Relaxed surfaces of Cs2Mg5B12F48 (P-1)

Miller indices refer to the conventional cell with roughly a = 8.3 Å, b = 14.4 Å, c = 10.0 Å, alpha = 103.9°, beta = 65.4°, gamma = 90.0°. A slab's termination, or an adsorbate's site, needn't be the most stable one. Unless it was free, the lattice is the bulk crystal's, which may come from another functional.

A (001) slab (24 B, 4 Cs, 96 F and 10 Mg atoms), relaxed in r2SCAN:
134
Lattice="8.3533 0 0 -0.1156 14.4412 0 0 0 33.04" pbc="T T F"
Cs 8.301 0.092 8.363
F 3.067 0.14 9.011
F 6.674 2.646 9.1
F 2.696 4.914 9.131
F 6.92 7.341 9.214
F 2.659 9.712 9.16
F 6.879 11.871 9.169
B 2.889 0.011 10.364
B 6.87 2.58 10.452
B 2.706 4.895 10.466
B 6.908 7.334 10.547
B 2.682 9.719 10.496
B 6.843 12.066 10.526
F 1.578 13.876 10.679
F 7.969 1.844 10.787
F 6.956 13.382 10.865
F 3.848 13.687 10.934
F 2.974 1.319 10.967
F 7.012 3.911 10.997
F 3.723 4.037 10.98
F 1.464 4.441 11
F 2.943 6.19 11.022
F 3.712 8.868 11.015
F 2.919 11.016 11.022
F 5.694 2.031 11.07
F 7.924 6.491 11.09
F 5.662 6.855 11.068
F 7.107 8.631 11.099
F 1.454 9.252 11.052
F 7.898 11.3 11.135
F 5.617 11.536 11.065
Mg 4.086 2.44 12.122
Mg 8.272 4.858 12.181
Mg 4.093 7.324 12.182
Mg 4.099 12.16 12.176
Mg -0.062 9.749 12.265
F 2.5 12.595 13.221
F 2.585 3.04 13.282
F 0.304 3.293 13.305
F 5.256 3.582 13.302
F 4.477 5.735 13.323
F 1.097 5.967 13.331
F 2.538 7.746 13.32
F 4.352 0.942 13.373
F 6.732 5.333 13.379
F 0.276 8.106 13.352
F 5.242 8.425 13.352
F 6.728 10.166 13.415
F 4.471 10.582 13.351
F 1.223 10.693 13.407
F 5.195 13.296 13.376
F 1.234 1.197 13.503
F 0.238 12.747 13.605
F 6.613 0.722 13.68
B 1.368 2.498 13.853
B 5.477 4.873 13.853
B 1.306 7.274 13.88
B 5.464 9.728 13.914
B 1.365 12.043 13.916
B 5.41 0.155 13.963
F 1.411 2.68 15.218
F 5.428 4.831 15.198
F 1.33 7.261 15.208
F 5.427 9.712 15.243
F 5.178 0.071 15.319
F 1.628 12.01 15.251
Cs 8.193 14.366 16.142
Cs 4.024 2.627 16.898
F 7.155 2.48 17.721
F 2.236 4.982 17.789
F 6.79 7.28 17.797
F 2.534 9.731 17.832
F 6.789 12.162 17.842
F 2.452 14.312 17.822
B 6.923 2.396 19.077
B 2.498 4.95 19.124
B 6.753 7.264 19.126
B 2.611 0.053 19.187
B 2.557 9.718 19.16
B 6.74 12.119 19.187
F 5.719 1.829 19.36
F 3.626 4.246 19.435
F 2.745 1.354 19.537
F 2.641 6.3 19.633
F 5.488 6.827 19.625
F 7.981 1.609 19.667
F 7.022 3.697 19.664
F 7.746 6.41 19.689
F 6.975 8.567 19.688
F 3.588 8.887 19.688
F 1.326 9.246 19.72
F 2.766 11.026 19.709
F 7.74 11.257 19.717
F 5.485 11.66 19.661
F 6.961 13.41 19.738
F 3.559 13.699 19.735
F 1.364 4.397 19.819
F 1.279 13.952 19.758
Mg 3.925 7.243 20.775
Mg 8.247 0.111 20.918
Mg 8.118 4.833 20.864
Mg 8.124 9.668 20.858
Mg 3.944 12.134 20.859
F 4.319 5.692 21.905
F 5.11 8.361 21.941
F 4.293 10.501 21.95
F 6.639 0.52 21.97
F 6.6 5.456 21.975
F 0.945 5.977 22.018
F 2.41 7.741 21.988
F 0.152 8.124 22.025
F 6.555 10.137 21.972
F 0.92 10.803 22.018
F 2.4 12.551 22.04
F 5.205 13.081 22.043
F 1.006 1.232 22.073
F 0.016 3.305 22.106
F 0.141 12.955 22.06
F 5.261 3.61 22.175
F 4.364 0.707 22.253
F 2.285 3.116 22.361
B 5.374 4.926 22.514
B 1.182 7.273 22.544
B 5.309 9.658 22.493
B 1.157 12.097 22.574
B 5.347 14.412 22.588
B 1.09 2.54 22.676
F 5.297 9.652 23.826
F 5.338 5.121 23.871
F 1.204 7.28 23.88
F 1.168 12.079 23.909
F 5.543 14.346 23.94
F 0.912 2.411 24.029
Cs 4.031 2.459 24.677

A (201) slab (36 B, 6 Cs, 144 F and 15 Mg atoms), relaxed in r2SCAN with the first 67 atoms held:
201
Lattice="14.4417 0 0 5.105 17.5087 0 0 0 28.141" pbc="T T F"
F 11.853 3.075 12.369
F 18.853 15.95 12.366
F 2.607 2.955 12.509
F 4.473 7.585 12.522
F 9.318 7.601 12.535
F 14.03 7.709 12.54
F 14.294 16.31 12.537
B 2.412 1.594 12.618
B 11.929 1.737 12.603
F 7.165 2.965 12.629
B 12.156 10.485 12.624
F 12.103 11.812 12.583
F 9.461 16.255 12.576
F 10.597 1.181 12.746
B 7.177 1.637 12.661
B 7.309 10.368 12.671
F 7.242 11.716 12.68
F 1.109 1.268 12.788
B 17.121 10.546 12.809
F 5.875 1.089 12.885
F 6.035 9.8 12.924
F 10.875 9.899 12.89
F 15.778 10.048 12.91
F 17.124 11.904 13.044
F 13.037 10.007 13.641
F 3.217 1.089 13.695
F 8.021 1.117 13.688
F 12.657 1.421 13.712
F 8.193 9.89 13.68
F 3.421 9.897 13.86
Mg 9.668 0.047 14.047
Cs 14.34 3.953 14.012
Mg 14.638 8.887 14.021
Mg 4.909 8.622 14.12
Mg 9.773 8.754 14.071
Cs 5.207 13.555 14.129
Mg 9.879 17.461 14.094
F 16.126 7.612 14.281
F 6.89 16.088 14.429
F 16.33 16.419 14.446
F 6.509 7.501 14.5
F 11.354 7.618 14.461
F 11.526 16.391 14.453
F 2.423 5.605 15.097
F 3.769 7.461 15.231
F 13.511 7.709 15.217
B 2.426 6.963 15.332
F 8.672 7.61 15.251
F 13.672 16.42 15.256
F 18.438 16.241 15.353
F 8.949 16.327 15.395
F 12.304 5.793 15.461
B 7.391 7.024 15.518
B 12.238 7.14 15.47
F 12.382 14.544 15.512
B 7.618 15.772 15.538
B 12.37 15.872 15.48
B 17.134 15.915 15.523
F 5.253 1.199 15.604
F 10.085 1.254 15.565
F 7.444 5.696 15.558
F 5.516 9.8 15.601
F 10.229 9.908 15.606
F 15.073 9.924 15.619
F 16.94 14.553 15.632
F 0.694 1.559 15.775
F 7.693 14.434 15.772
F 9.938 1.708 7.142
F 5.922 10.843 7.071
F 5.106 1.633 7.214
F 10.172 10.593 7.233
F 0.569 1.837 7.304
F 15.087 9.119 7.349
F 14.884 11.344 7.891
F 6.075 8.764 8.092
B 5.564 10.129 8.148
F 10.847 8.591 8.178
F 11.042 17.212 8.191
F 6.19 17.281 8.216
F 15.871 17.315 8.169
B 5.136 0.891 8.32
B 9.985 1.01 8.272
B 10.091 9.805 8.302
B 14.732 10.042 8.311
B 0.435 1.041 8.365
F 4.196 10.092 8.366
Cs 2.803 7.417 8.533
F 8.733 9.457 8.596
F 13.325 9.828 8.634
F 3.818 0.512 8.73
F 8.666 0.657 8.723
F 13.491 0.817 8.67
F 10.646 1.681 9.347
F 5.776 1.535 9.427
F 6.211 10.602 9.353
F 1.062 1.545 9.545
F 15.464 9.825 9.485
F 10.648 10.375 9.49
Cs 17.005 12.52 9.707
Mg 7.137 0.061 9.825
Mg 11.989 0.21 9.793
Mg 7.258 8.917 9.776
Mg 12.073 8.929 9.796
Mg 7.408 17.45 9.897
F 18.195 16.116 10.159
F 13.409 7.56 10.307
F 8.499 7.479 10.385
F 8.638 15.974 10.45
F 13.461 16.084 10.412
F 5.73 8.048 10.648
F 4.391 6.196 10.706
F 5.967 16.393 10.749
F 15.624 16.762 10.749
F 10.737 7.844 10.78
F 10.831 16.579 10.791
F 15.549 7.064 10.948
F 4.969 14.323 10.87
B 4.779 15.668 11.091
F 9.81 5.793 11.209
B 9.595 7.104 11.224
F 15.03 14.604 11.175
B 14.614 15.889 11.225
B 14.24 6.954 11.323
F 10.122 14.461 11.308
B 9.776 15.747 11.284
F 2.94 0.939 11.433
F 7.654 1.066 11.429
F 12.496 1.084 11.44
F 7.788 9.874 11.434
F 12.613 9.93 11.396
F 13.832 5.673 11.535
B 5.241 6.937 11.475
F 3.209 10.217 11.593
F 6.293 6.278 11.991
F 13.256 11.234 16.149
F 16.337 7.292 16.548
F 5.721 11.836 16.604
F 6.934 7.579 16.745
F 11.759 7.635 16.707
B 14.307 10.573 16.666
F 7.051 16.425 16.701
F 11.893 16.442 16.712
F 16.607 16.569 16.708
F 9.426 3.048 16.832
B 5.309 10.557 16.818
B 4.932 1.621 16.916
B 9.771 1.762 16.857
B 9.952 10.405 16.917
F 9.736 11.716 16.932
B 14.767 1.841 17.049
F 4.517 2.906 16.965
F 3.999 10.451 17.193
F 8.714 0.931 17.35
F 14.577 3.186 17.271
F 3.921 0.748 17.392
F 13.579 1.117 17.391
F 8.809 9.665 17.361
F 15.157 11.313 17.434
F 13.816 9.463 17.493
F 6.084 1.425 17.73
F 10.908 1.535 17.691
F 6.138 9.949 17.834
F 11.047 10.031 17.756
F 1.351 1.393 17.982
Mg 12.138 0.059 18.244
Mg 7.473 8.58 18.344
Mg 7.558 17.299 18.348
Mg 12.41 17.449 18.316
Cs 2.539 4.992 18.436
Mg 12.289 8.593 18.365
F 8.899 7.133 18.65
F 18.485 15.965 18.596
F 4.082 7.688 18.656
F 13.771 15.974 18.713
F 13.339 6.91 18.787
F 8.901 15.829 18.793
F 10.881 16.852 19.418
F 15.729 16.997 19.412
F 6.221 7.681 19.506
F 10.814 8.05 19.544
F 6.056 16.692 19.472
Cs 16.748 10.101 19.609
F 15.353 7.425 19.774
B 4.814 7.47 19.83
B 9.456 7.703 19.837
B 19.112 16.468 19.776
B 14.411 16.618 19.821
F 13.358 0.229 19.924
F 8.505 0.297 19.949
B 9.562 16.499 19.868
F 3.676 0.194 19.971
B 13.985 7.384 19.992
F 13.47 8.748 20.049
F 8.701 8.917 19.963
F 4.659 6.169 20.251
F 4.461 8.394 20.791
F 18.977 15.673 20.837
F 9.375 6.914 20.906
F 14.44 15.876 20.927
F 9.609 15.8 20.998
F 13.63 6.669 21.069

A (01-1) slab (24 B, 4 Cs, 96 F and 10 Mg atoms), relaxed in r2SCAN with the first 80 atoms held:
134
Lattice="8.3533 0 0 -4.0948 14.7643 0 0 0 35.4562" pbc="T T F"
F 2.768 9.617 12.534
F 1.48 0.338 13.124
F 6.754 3.528 13.214
B 5.505 2.866 13.316
F -1.232 7.551 13.344
F 4.499 3.867 13.434
Mg 4.119 5.815 13.448
F 3.739 7.763 13.462
F 1.116 4.079 13.551
B 2.732 8.764 13.579
F 1.484 8.102 13.681
F -1.596 11.292 13.771
F 5.47 2.013 14.361
F 2.557 5.506 14.614
Cs -0.095 14.056 14.605
B 1.318 4.802 14.769
F 0.296 5.794 14.829
F 2.964 9.451 14.798
Mg -0.055 7.757 14.937
F -0.443 9.687 14.936
F 5.267 6.017 15.047
B -1.516 10.64 14.984
F 3.099 13.398 15.094
F -2.718 9.855 15.161
F 1.324 4.005 15.831
F -1.363 11.496 16.023
F -1.6 7.387 16.124
F 1.626 11.986 16.098
B 2.837 12.597 16.184
B 5.511 6.7 16.283
F 3.881 11.61 16.289
F 4.497 7.698 16.4
F 1.216 7.826 16.428
Mg 4.126 9.654 16.439
F 2.32 0.782 16.751
F 5.526 5.87 17.322
F 2.917 13.383 17.383
F 2.505 9.399 17.498
F -0.459 13.912 17.635
B 1.337 8.569 17.668
F 0.228 9.348 17.822
B -1.568 14.691 17.788
F -2.736 13.861 17.958
F 6.691 2.626 18.135
F 5.205 9.877 18.073
F 1.544 7.713 18.705
F 2.648 0.669 19.028
Mg 3.996 13.606 19.017
F 7.72 0.798 19.056
B 6.705 1.796 19.173
F 4.241 11.65 19.167
F 5.464 1.109 19.332
B 5.285 10.663 19.272
F -1.857 11.274 19.358
F 1.132 11.764 19.433
F 2.54 4.491 19.625
F 2.486 13.405 20.295
F 6.95 2.479 20.41
F 5.023 9.862 20.362
Mg 3.918 0.738 20.519
B 1.285 12.62 20.472
F 0.212 13.573 20.52
F 3.568 2.701 20.627
B 2.545 3.694 20.687
F -3.195 13.809 20.659
F 1.306 2.989 20.842
Cs -0.136 9.204 20.852
F -1.606 6.482 21.096
F 1.365 11.968 21.685
F 2.38 0.393 21.775
F 2.748 4.417 21.905
B -2.964 14.496 21.877
F 0.125 0.733 21.995
Mg -0.255 2.681 22.009
F -0.635 4.629 22.023
F 5.095 0.945 22.112
B 6.712 5.63 22.14
F 5.463 4.968 22.242
F 2.383 8.157 22.332
F -2.999 13.643 22.922
F 6.788 4.035 8.214
F -0.419 2.236 9.068
B 6.903 3.104 9.169
F 5.645 2.346 9.266
F 2.741 5.739 9.564
F 4.469 0.047 10.213
F 1.306 12.697 10.265
F 3.656 3.816 10.411
Mg 4.233 1.928 10.493
F 6.991 3.762 10.489
B 2.711 4.883 10.579
F 1.442 4.266 10.745
F 1.037 0.075 10.896
B 0.699 13.629 11.047
F -1.456 7.647 11.069
F 2.603 1.614 11.566
F -0.488 13.211 11.614
F 3.019 5.522 11.826
B 1.357 0.94 11.895
Mg -0.079 3.884 11.948
F 0.37 1.974 11.977
F -0.415 5.851 12.049
F 1.577 14.088 12.044
F 5.285 2.176 12.098
B -1.439 6.837 12.125
Cs 4.177 12.345 12.092
F 5.678 6.129 12.279
F 6.539 2.367 23.177
B 5.303 1.659 23.331
F 4.279 2.645 23.408
F -1.421 6.32 23.358
F -1.808 9.172 23.412
Cs 3.945 10.915 23.364
Mg 3.943 4.612 23.508
F 3.493 6.521 23.48
F 0.845 2.973 23.631
B 2.506 7.555 23.561
F 0.256 10.049 23.842
F 1.261 6.882 23.891
F 5.32 0.849 24.387
B -0.93 9.631 24.409
F 2.826 8.421 24.56
F 2.422 4.23 24.711
B 1.153 3.612 24.877
F 0.208 4.68 25.045
F 5.226 4.734 24.967
Mg -0.369 6.567 24.963
F -0.606 8.448 25.243
F -1.538 10.563 25.191
F 1.123 2.757 25.892
F 6.572 6.15 26.19
B 5.314 5.392 26.287
F 4.283 6.26 26.388
F 5.429 4.46 27.242

A (01-1) slab (36 B, 6 Cs, 144 F and 15 Mg atoms), relaxed in r2SCAN with the first 77 atoms held:
201
Lattice="8.3533 0 0 -4.0948 14.7643 0 0 0 44.0172" pbc="T T F"
F 5.526 5.87 17.322
F 2.917 13.383 17.383
F 2.505 9.399 17.498
F -0.459 13.912 17.635
B 1.337 8.569 17.668
F 0.228 9.348 17.822
B -1.568 14.691 17.788
F -2.736 13.861 17.958
F 6.691 2.626 18.135
F 5.205 9.877 18.073
F 1.544 7.713 18.705
F 2.648 0.669 19.028
Mg 3.996 13.606 19.017
F 7.72 0.798 19.056
B 6.705 1.796 19.173
F 4.241 11.65 19.167
F 5.464 1.109 19.332
B 5.285 10.663 19.272
F -1.857 11.274 19.358
F 1.132 11.764 19.433
F 2.54 4.491 19.625
F 2.486 13.405 20.295
F 6.95 2.479 20.41
F 5.023 9.862 20.362
Mg 3.918 0.738 20.519
B 1.285 12.62 20.472
F 0.212 13.573 20.52
F 3.568 2.701 20.627
B 2.545 3.694 20.687
F -3.195 13.809 20.659
F 1.306 2.989 20.842
Cs -0.136 9.204 20.852
F -1.606 6.482 21.096
F 1.365 11.968 21.685
F 2.38 0.393 21.775
F 2.748 4.417 21.905
B -2.964 14.496 21.877
F 0.125 0.733 21.995
Mg -0.255 2.681 22.009
F -0.635 4.629 22.023
F 5.095 0.945 22.112
B 6.712 5.63 22.14
F 5.463 4.968 22.242
F 2.383 8.157 22.332
F -2.999 13.643 22.922
F 6.536 2.372 23.175
Cs 3.884 10.922 23.166
B 5.298 1.667 23.33
F 4.275 2.66 23.39
F -1.41 6.317 23.359
Mg 3.924 4.623 23.498
F 3.536 6.553 23.497
B 2.463 7.506 23.545
F 0.893 2.883 23.608
F 1.262 6.721 23.722
F -1.275 10.264 23.655
F 5.303 0.87 24.392
F 2.616 8.361 24.584
F 2.379 4.252 24.685
F 5.605 8.852 24.659
B -1.537 9.463 24.745
B 1.137 3.566 24.844
F -0.493 8.475 24.85
F 0.123 4.564 24.961
F 5.195 4.692 24.989
Mg -0.248 6.519 25
F 2.204 12.412 25.312
F 1.152 2.735 25.883
F -1.457 10.249 25.944
F 6.484 6.264 26.059
B 5.316 5.434 26.229
F 3.52 10.778 26.196
B 2.411 11.557 26.349
F 4.208 6.214 26.383
F 1.243 10.727 26.519
F 0.831 6.743 26.634
F -1.778 14.256 26.696
F 6.689 4.236 8.213
F -0.379 2.463 8.912
B 6.897 3.255 9.1
F 5.691 2.417 9.197
F 2.839 5.787 9.562
F 4.681 0.104 10.257
F 1.468 12.737 10.301
F 3.738 3.872 10.441
Mg 4.343 1.983 10.482
F 6.987 3.834 10.46
F 0.938 0.143 10.636
B 2.777 4.929 10.574
F 1.5 4.314 10.698
F -1.477 7.694 11.072
B 0.837 13.665 11.077
F 2.583 1.627 11.249
B 1.351 0.964 11.635
F -0.386 13.255 11.566
F 0.397 2.016 11.839
F 3.041 5.562 11.833
Mg -0.047 3.932 11.88
Cs 4.254 12.331 11.923
F -0.398 5.9 12.014
B -1.436 6.868 12.116
F 1.67 14.074 12.129
F 5.313 2.176 12.156
F 5.695 6.139 12.273
F 2.787 9.643 12.54
F 1.556 0.31 12.824
F 6.814 3.557 13.203
F -1.231 7.57 13.343
B 5.577 2.895 13.364
F 3.737 7.77 13.444
F 4.559 3.885 13.466
F 1.136 4.131 13.473
Mg 4.141 5.827 13.451
B 2.737 8.778 13.578
F 1.483 8.123 13.662
F -1.688 11.217 13.683
F 5.564 2.065 14.419
F 2.567 5.518 14.596
Cs -0.125 14.076 14.61
B 1.321 4.817 14.715
F 0.305 5.813 14.791
F 2.963 9.444 14.802
Mg -0.053 7.777 14.936
F -0.453 9.703 14.894
B -1.555 10.629 14.92
F 5.28 6.033 15.046
F 3.167 13.404 15.094
F 5.629 9.816 15.166
F 1.309 3.988 15.753
F -1.398 11.531 15.92
F -1.59 7.391 16.135
F 1.647 12.008 16.054
B 2.864 12.608 16.169
B 5.519 6.708 16.29
F 3.892 11.605 16.306
F 4.502 7.701 16.408
F 1.216 7.828 16.425
Mg 4.125 9.659 16.443
F 2.317 0.786 16.754
F 5.525 4.575 27.263
Mg -0.377 10.467 27.574
F 2.533 12.297 27.592
F -0.754 12.424 27.609
F -0.144 8.521 27.711
B -1.771 13.418 27.727
B 0.885 7.517 27.848
F -3.015 12.735 27.882
F 2.101 8.118 27.964
F 5.146 8.595 28.098
F 6.534 1.373 28.264
F 0.581 6.722 28.923
F -1.881 10.31 28.852
F -1.532 14.093 28.971
B 5.304 9.496 29.097
F 4.201 10.422 29.123
Mg 3.801 12.349 29.082
F 0.785 10.681 29.215
F 3.444 14.313 29.226
B 6.522 0.545 29.302
Cs 3.873 6.05 29.407
F 1.181 14.607 29.421
F 2.279 3.297 29.598
F 5.436 8.909 30.334
B 1.011 11.348 30.44
F 2.265 12.003 30.355
F 6.707 1.231 30.544
F 3.284 1.477 30.552
F 0.011 12.355 30.573
Mg -0.393 14.298 30.566
B 2.266 2.466 30.653
F -3.374 12.556 30.674
F 1.029 1.804 30.814
F 6.287 5.051 31.193
F 0.961 10.483 31.478
F -1.947 13.987 31.744
F 2.53 3.185 31.861
F 2.078 6.052 31.888
B -3.169 13.257 31.901
F 4.146 14.226 32.004
Mg 7.889 1.429 32.138
Cs -0.506 7.794 32.095
F -0.908 3.345 32.178
F 0.707 14.564 32.184
B 6.492 4.397 32.382
F 4.135 6.871 32.451
F 5.26 3.734 32.768
B 2.911 6.461 32.94
F -3.129 12.431 32.945
F 6.342 1.047 33.32
B 5.066 0.433 33.443
F 6.905 5.218 33.381
Mg 3.5 3.378 33.536
F 0.855 1.527 33.558
F 4.105 1.49 33.576
F 2.28 7.388 33.717
F 3.162 5.257 33.76
F 0.909 14.339 34.455
F 2.151 2.945 34.82
B 0.946 2.106 34.917
F -0.131 2.898 35.105
F 1.154 1.126 35.804

A (011) slab (36 B, 6 Cs, 144 F and 15 Mg atoms), relaxed in r2SCAN with the first 71 atoms held:
201
Lattice="8.3533 0 0 3.8636 19.1139 0 0 0 39.13" pbc="T T F"
F 2.602 3.088 15.809
B 10.817 16.216 15.926
B 1.4 2.898 16.592
F 9.615 16.026 16.708
F 5.47 5.547 16.763
F 3.536 15.75 16.758
F 4.357 1.298 16.88
F 1.248 1.587 16.896
F 2.54 11.364 16.884
F 6.943 15.52 16.908
B 6.712 14.124 16.982
F 6.612 1.302 17.302
Mg 8.105 17.081 17.456
F 5.463 13.921 17.62
F 1.48 3.695 17.714
B 5.4 0.953 17.811
F 7.718 13.573 17.826
F 6.691 9.2 17.892
F 2.748 13.373 17.964
F 9.184 18.644 17.982
B 2.545 11.962 18.07
F 6.484 17.916 18.155
F 4.208 18.184 18.344
Mg 3.924 14.892 18.487
F 9.66 11.787 18.77
F 2.32 7.141 18.929
F 3.568 11.466 18.932
F 5.138 1.573 19.013
F 6.95 11.173 19.035
B 5.316 17.699 18.974
B 6.705 9.761 19.097
F 5.195 16.259 19.088
F 8.476 16.177 19.19
Cs 4 4.556 19.31
F 10.732 15.791 19.347
Mg 8.098 12.695 19.565
Cs 8.333 1.72 19.82
F 5.464 9.599 19.783
F 7.72 9.213 19.94
F 2.648 9.131 20.042
B 9.491 15.628 20.033
F 7.194 4.702 20.117
F 9.246 14.217 20.095
B 2.527 7.691 20.156
F 4.275 13.923 20.198
F 5.523 18.248 20.201
F 6.536 13.603 20.36
Mg 3.918 10.498 20.643
F 3.635 7.206 20.786
F 9.712 7.474 20.975
F 7.012 6.746 21.148
B 5.298 13.428 21.06
F 5.095 12.016 21.166
F 9.505 16.189 21.238
B 6.932 5.323 21.319
F 8.478 11.816 21.304
F 2.499 2.58 21.416
F 2.38 11.469 21.51
Mg 8.091 8.309 21.674
F 5.721 4.974 21.828
B 9.484 11.266 22.148
F 2.732 4.689 22.234
F 9.253 9.869 22.222
F 5.303 14.026 22.246
F 7.976 4.978 22.25
F 6.863 0.728 22.367
F 6.581 9.364 22.422
F 4.307 9.64 22.372
B 2.579 3.378 22.538
B 5.379 9.173 23.204
F 1.377 3.188 23.321
F 6.89 11.004 8.872
F 3.007 8.136 9.354
F 5.799 9.159 9.711
B 6.601 10.232 9.929
F 7.007 5.238 10.289
B 2.943 8.42 10.646
F 7.829 9.786 10.569
F 3.913 12.95 10.707
F 3.203 9.802 10.923
F 5.948 11.061 10.968
F 1.653 8.119 11.197
F 5.266 14.784 11.238
F 2.784 2.993 11.282
F 3.872 7.652 11.427
B 7.001 5.802 11.492
F 7.271 7.195 11.455
B 4.322 13.891 11.697
Mg 4.229 11.252 11.815
F 8.982 12.06 11.906
Mg 8.358 8.73 12.098
F 5.738 5.64 12.154
F 3.224 14.549 12.205
F 6.723 0.884 12.308
F 3.037 4.966 12.425
F 7.982 5.221 12.36
B 2.784 3.561 12.488
F 4.931 13.043 12.692
Cs 3.889 17.446 12.712
F 2.664 11.738 12.89
Mg 4.179 6.507 12.996
F 9.452 10.094 12.993
B 9.61 11.514 13.004
F 6.853 9.477 13.145
Cs 7.936 14.545 13.107
F 1.533 3.388 13.156
F 3.783 2.993 13.341
F 4.646 10.002 13.284
F 7.06 2.869 13.425
B 6.922 1.44 13.542
F 7.12 17.578 13.473
F 8.717 7.597 13.716
F 5.356 7.88 13.791
F 2.624 7.323 13.893
B 5.686 9.267 13.925
Mg 8.33 4.253 14.045
F 8.023 0.937 14.174
F 9.152 12.041 14.175
F 5.746 1.219 14.343
F 3.062 0.492 14.525
F 1.201 5.693 14.65
B 9.738 7.113 14.576
F 4.52 5.474 14.681
B 6.844 18.186 14.687
F 10.726 15.434 14.798
F 6.781 5.19 14.918
Mg 4.132 2.067 15.07
F 5.844 9.623 15.197
F 5.621 17.826 15.163
B 5.529 4.976 15.543
F 5.326 3.571 15.646
F 10.976 17.532 15.627
F 7.866 17.821 15.625
F 6.741 13.574 15.749
F 8.68 3.352 15.758
F 9.725 7.681 15.778
F 3.652 2.923 23.372
F 9.455 11.815 23.381
F 6.471 17.709 23.352
F 7.006 2.705 23.484
F 8.33 7.569 23.505
F 5.22 7.858 23.503
B 6.804 1.3 23.587
F 10.352 15.767 23.933
F 2.222 7.564 23.967
Mg 8.2 4.208 24.06
F 5.551 1.086 24.212
F 5.47 9.956 24.332
F 7.812 0.801 24.449
B 9.352 7.204 24.443
F 2.778 0.582 24.48
F 9.271 5.784 24.605
B 6.458 18.277 24.554
F 6.586 5.057 24.787
F 4.31 5.338 24.956
F 7.044 13.348 24.955
Mg 4.002 2.023 25.085
B 10.51 16.123 25.205
F 5.218 18.066 25.237
F 10.84 17.509 25.339
F 7.479 17.793 25.414
B 5.41 4.835 25.588
F 5.272 3.406 25.705
F 9.076 7.812 25.657
F 8.549 3.283 25.789
F 3.197 15.388 25.846
F 2.446 2.888 25.974
Cs 8.26 10.845 26.023
F 9.343 15.913 25.985
B 6.586 13.876 26.126
F 6.744 15.296 26.137
Mg 12.017 18.883 26.134
F 5.179 13.652 26.24
Cs 3.954 7.943 26.418
F 2.912 12.347 26.438
B 1.195 2.714 26.642
F 0.942 1.309 26.705
F 4.35 1.055 26.77
F 5.609 5.391 26.822
F 4.619 10.841 26.925
F 6.595 0.636 26.976
Mg 7.838 16.66 27.032
F 7.214 13.33 27.224
Mg 3.614 14.138 27.315
B 3.521 11.499 27.433
B 5.331 0.474 27.638
F 3.971 17.738 27.703
F 8.925 18.195 27.675
F 1.195 3.282 27.848
F 2.577 10.605 27.892
F 6.189 17.271 27.933
F 10.248 14.329 28.162
F 4.64 15.588 28.207
F 3.93 12.44 28.423
B 4.899 16.97 28.484
F 8.367 15.603 28.561
F 5.325 1.038 28.841
B 9.595 15.158 29.201
F 10.397 16.23 29.419
F 4.836 17.254 29.776
F 9.306 14.386 30.258
